Relaxed structures from a DFT study of Ge on In's site next to N on O's site in In2O3 (Ia-3)

They can include metastable forms, forms that only their symmetry keeps from distorting, and reference structures, such as a clean host or a free molecule. Many lattices were held, and may come from another functional. Learned potentials proposed many of the starting structures, and made any amorphous part.

A supercell with the defect (1 Ge, 31 In, 1 N and 47 O atoms), relaxed in r2SCAN:
80
Lattice="0 10.157 0 0 0 -10.157 -10.157 0 0" pbc="T T T"
In -10.156 5.085 -10.15
In -2.501 2.148 -10.133
In -7.636 2.88 -10.127
O -1.308 8.892 -9.344
O -6.467 1.355 -9.199
O -3.635 3.728 -9.187
O -8.727 6.456 -9.177
O -0.8 1.267 -8.913
O -9.208 3.687 -8.794
O -4.107 6.52 -8.827
O -6.122 8.733 -8.833
O -8.928 9.374 -8.796
O -3.694 0.957 -8.736
O -6.427 4.116 -8.723
O -1.344 6.098 -8.73
In -5.064 2.545 -7.96
In -10.124 7.655 -7.997
In -2.155 10.121 -7.663
In -7.289 0.022 -7.637
In -7.966 5.096 -7.603
In -2.879 5.093 -7.619
In -10.135 2.516 -7.292
In -5.1 7.626 -7.291
O -8.801 0.975 -6.47
O -1.332 4.106 -6.517
O -6.42 6.053 -6.499
O -0.971 8.729 -6.47
O -3.735 9.189 -6.531
O -6.043 1.43 -6.422
O -4.107 3.659 -6.42
O -9.196 6.516 -6.423
O -1.42 1.345 -6.112
O -3.66 6.421 -6.054
O -6.514 8.825 -6.063
O -8.733 3.738 -6.035
In -0.001 0.001 -5.088
In -7.618 2.198 -5.054
In -2.536 2.876 -5.092
In -5.08 5.081 -5.076
In -0.002 5.087 -5.066
In -7.628 7.279 -5.071
In -2.547 7.962 -5.095
In -5.088 10.153 -5.077
O -3.646 1.332 -4.112
O -6.499 3.74 -4.1
O -1.422 6.44 -4.099
O -8.748 8.819 -4.144
O -9.204 1.434 -3.69
O -0.973 3.635 -3.726
O -3.739 4.1 -3.658
O -6.052 6.502 -3.741
O -4.117 8.727 -3.739
O -1.371 9.22 -3.708
O -6.447 0.965 -3.633
O -8.828 6.057 -3.631
In -5.076 2.528 -2.876
In -0.014 7.668 -2.829
In -7.281 5.077 -2.532
In -2.2 5.061 -2.546
In -8.023 10.148 -2.501
In -2.872 10.135 -2.527
In -5.089 7.612 -2.195
In -0.018 2.51 -2.146
O -6.39 9.213 -1.453
O -8.813 4.081 -1.409
O -3.745 6.035 -1.43
O -1.272 0.813 -1.294
O -4.058 1.416 -1.347
O -6.053 3.633 -1.327
O -0.986 6.435 -1.345
N -9.324 8.88 -1.267
O -1.423 3.685 -0.952
O -6.521 6.425 -0.966
O -3.655 8.801 -0.957
O -8.888 1.32 -0.762
In -7.696 8.015 -0.078
In -5.085 5.08 0
In -2.518 7.276 -0.024
Ge -10.139 10.114 -0.042
In -5.078 10.147 -0.006

A supercell with the defect (1 Ge, 31 In, 1 N and 47 O atoms), relaxed in HSE06:
80
Lattice="0 10.157 0 0 0 -10.157 -10.157 0 0" pbc="T T T"
In -2.502 2.146 -10.136
In -7.637 2.878 -10.122
In 0 5.084 -10.149
O -1.303 8.892 -9.344
O -6.461 1.355 -9.192
O -3.635 3.728 -9.181
O -8.729 6.459 -9.172
O -0.8 1.265 -8.913
O -9.202 3.692 -8.791
O -4.102 6.52 -8.829
O -6.123 8.738 -8.835
O -8.926 9.372 -8.8
O -3.689 0.962 -8.739
O -6.426 4.111 -8.722
O -1.344 6.101 -8.733
In -5.061 2.546 -7.958
In -10.125 7.656 -7.999
In -2.152 10.125 -7.663
In -7.291 0.026 -7.638
In -7.964 5.099 -7.601
In -2.877 5.093 -7.619
In -10.131 2.519 -7.289
In -5.1 7.628 -7.295
O -8.8 0.983 -6.465
O -1.331 4.101 -6.515
O -6.419 6.06 -6.498
O -0.976 8.731 -6.475
O -3.736 9.184 -6.534
O -6.048 1.431 -6.421
O -4.1 3.66 -6.418
O -9.19 6.518 -6.422
O -1.415 1.346 -6.112
O -3.661 6.42 -6.06
O -6.514 8.828 -6.07
O -8.733 3.741 -6.037
In 0 0.001 -5.088
In -7.617 2.201 -5.051
In -2.535 2.875 -5.09
In -5.081 5.082 -5.076
In -0.003 5.089 -5.065
In -7.63 7.283 -5.071
In -2.548 7.96 -5.097
In -5.088 10.153 -5.078
O -3.647 1.332 -4.107
O -6.499 3.741 -4.093
O -1.422 6.44 -4.094
O -8.753 8.819 -4.143
O -9.197 1.433 -3.683
O -0.979 3.635 -3.725
O -3.742 4.095 -3.659
O -6.06 6.501 -3.743
O -4.114 8.728 -3.743
O -1.373 9.215 -3.714
O -6.446 0.97 -3.633
O -8.83 6.063 -3.63
In -5.077 2.527 -2.874
In -0.017 7.669 -2.825
In -7.286 5.076 -2.531
In -2.203 5.059 -2.546
In -8.025 10.143 -2.503
In -2.872 10.132 -2.529
In -5.092 7.61 -2.199
In -0.016 2.51 -2.143
O -6.39 9.206 -1.454
O -8.814 4.078 -1.402
O -3.75 6.039 -1.431
O -1.271 0.813 -1.291
O -4.056 1.41 -1.347
O -6.06 3.631 -1.325
O -0.994 6.428 -1.343
N -9.32 8.881 -1.268
O -1.423 3.679 -0.958
O -6.523 6.422 -0.974
O -3.656 8.799 -0.965
O -8.89 1.32 -0.761
In -7.697 8.014 -0.08
In -5.087 5.08 0
In -2.519 7.276 -0.026
Ge -10.139 10.113 -0.044
In -5.078 10.145 -0.008

A supercell with the defect (1 Ge, 31 In, 1 N and 47 O atoms), relaxed in PBEsol:
80
Lattice="0 10.157 0 0 0 -10.157 -10.157 0 0" pbc="T T T"
In -2.501 2.148 -10.135
In -7.635 2.882 -10.124
In 0.001 5.086 -10.15
O -1.31 8.891 -9.34
O -6.465 1.355 -9.195
O -3.636 3.727 -9.185
O -8.727 6.454 -9.174
O -0.804 1.271 -8.914
O -9.205 3.689 -8.793
O -4.104 6.518 -8.826
O -6.121 8.735 -8.834
O -8.925 9.367 -8.796
O -3.694 0.959 -8.738
O -6.426 4.113 -8.722
O -1.343 6.099 -8.731
In -5.062 2.545 -7.96
In -10.124 7.655 -7.997
In -2.154 10.122 -7.663
In -7.287 0.022 -7.637
In -7.967 5.097 -7.601
In -2.879 5.092 -7.619
In -10.134 2.519 -7.289
In -5.1 7.627 -7.291
O -8.8 0.979 -6.471
O -1.332 4.103 -6.515
O -6.421 6.056 -6.496
O -0.973 8.73 -6.468
O -3.735 9.187 -6.53
O -6.045 1.429 -6.421
O -4.103 3.662 -6.42
O -9.195 6.515 -6.423
O -1.418 1.344 -6.112
O -3.663 6.421 -6.057
O -6.513 8.825 -6.067
O -8.735 3.738 -6.035
In -0.001 0.002 -5.089
In -7.617 2.198 -5.053
In -2.536 2.876 -5.091
In -5.081 5.081 -5.076
In -0.003 5.088 -5.065
In -7.63 7.28 -5.071
In -2.547 7.962 -5.096
In -5.089 10.152 -5.077
O -3.648 1.332 -4.109
O -6.498 3.739 -4.096
O -1.421 6.44 -4.096
O -8.752 8.819 -4.143
O -9.201 1.434 -3.692
O -0.976 3.635 -3.726
O -3.74 4.097 -3.661
O -6.056 6.499 -3.74
O -4.115 8.728 -3.74
O -1.37 9.217 -3.709
O -6.446 0.966 -3.634
O -8.829 6.062 -3.63
In -5.077 2.527 -2.876
In -0.015 7.668 -2.832
In -7.282 5.077 -2.53
In -2.2 5.06 -2.546
In -8.024 10.148 -2.504
In -2.875 10.134 -2.529
In -5.091 7.611 -2.195
In -0.016 2.512 -2.146
O -6.392 9.21 -1.453
O -8.814 4.081 -1.405
O -3.746 6.037 -1.429
O -1.272 0.818 -1.3
O -4.058 1.413 -1.346
O -6.057 3.633 -1.327
O -0.989 6.436 -1.345
N -9.319 8.877 -1.27
O -1.423 3.688 -0.955
O -6.52 6.425 -0.967
O -3.656 8.8 -0.961
O -8.881 1.32 -0.77
In -7.695 8.014 -0.078
In -5.086 5.08 0.001
In -2.519 7.274 -0.024
Ge -10.14 10.113 -0.045
In -5.078 10.146 -0.006

A supercell with the defect (1 Ge, 31 In, 1 N and 47 O atoms), relaxed in RPBE:
80
Lattice="0 10.157 0 0 0 -10.157 -10.157 0 0" pbc="T T T"
In -10.154 5.087 -10.15
In -5.083 5.079 -10.155
In -2.499 2.149 -10.129
In -7.635 2.883 -10.126
O -1.321 8.897 -9.346
O -6.475 1.35 -9.2
O -3.623 3.734 -9.189
O -8.712 6.449 -9.179
O -0.799 1.282 -8.92
O -9.209 3.679 -8.799
O -4.106 6.531 -8.833
O -6.121 8.721 -8.841
O -8.932 9.374 -8.786
O -3.702 0.956 -8.726
O -6.419 4.117 -8.711
O -1.335 6.097 -8.719
In -5.062 2.544 -7.96
In -10.117 7.657 -7.999
In -2.154 10.117 -7.665
In -7.286 0.021 -7.638
In -7.968 5.096 -7.6
In -2.878 5.094 -7.619
In -10.137 2.517 -7.29
In -5.101 7.627 -7.291
O -8.805 0.975 -6.481
O -1.325 4.106 -6.527
O -6.414 6.051 -6.506
O -0.969 8.718 -6.462
O -3.743 9.192 -6.541
O -6.041 1.44 -6.415
O -4.107 3.651 -6.414
O -9.199 6.527 -6.417
O -1.432 1.337 -6.111
O -3.653 6.415 -6.053
O -6.525 8.83 -6.063
O -8.725 3.743 -6.031
In -0.001 0.003 -5.089
In -7.618 2.196 -5.052
In -2.536 2.875 -5.092
In -5.08 5.08 -5.075
In -0.003 5.087 -5.065
In -7.629 7.279 -5.069
In -2.547 7.963 -5.096
In -5.09 10.151 -5.075
O -3.637 1.324 -4.112
O -6.508 3.745 -4.1
O -1.432 6.433 -4.101
O -8.738 8.828 -4.144
O -9.208 1.445 -3.699
O -0.971 3.622 -3.733
O -6.052 6.51 -3.745
O -4.119 8.717 -3.745
O -1.366 9.22 -3.7
O -6.442 0.961 -3.621
O -3.746 4.099 -3.65
O -8.836 6.059 -3.618
In -5.077 2.526 -2.875
In -0.013 7.67 -2.833
In -7.281 5.077 -2.53
In -2.198 5.059 -2.547
In -2.875 10.135 -2.527
In -8.028 10.153 -2.497
In -5.09 7.61 -2.192
In -0.022 2.509 -2.145
O -6.386 9.217 -1.465
O -8.82 4.083 -1.419
O -3.75 6.032 -1.439
O -1.266 0.815 -1.311
O -4.06 1.426 -1.338
O -6.052 3.622 -1.32
O -0.982 6.447 -1.343
N -9.326 8.868 -1.265
O -1.434 3.696 -0.95
O -6.529 6.419 -0.961
O -3.647 8.806 -0.956
O -8.868 1.313 -0.769
In -7.697 8.015 -0.084
In -2.517 7.273 -0.023
Ge -10.14 10.11 -0.047
In -5.078 10.146 -0.005
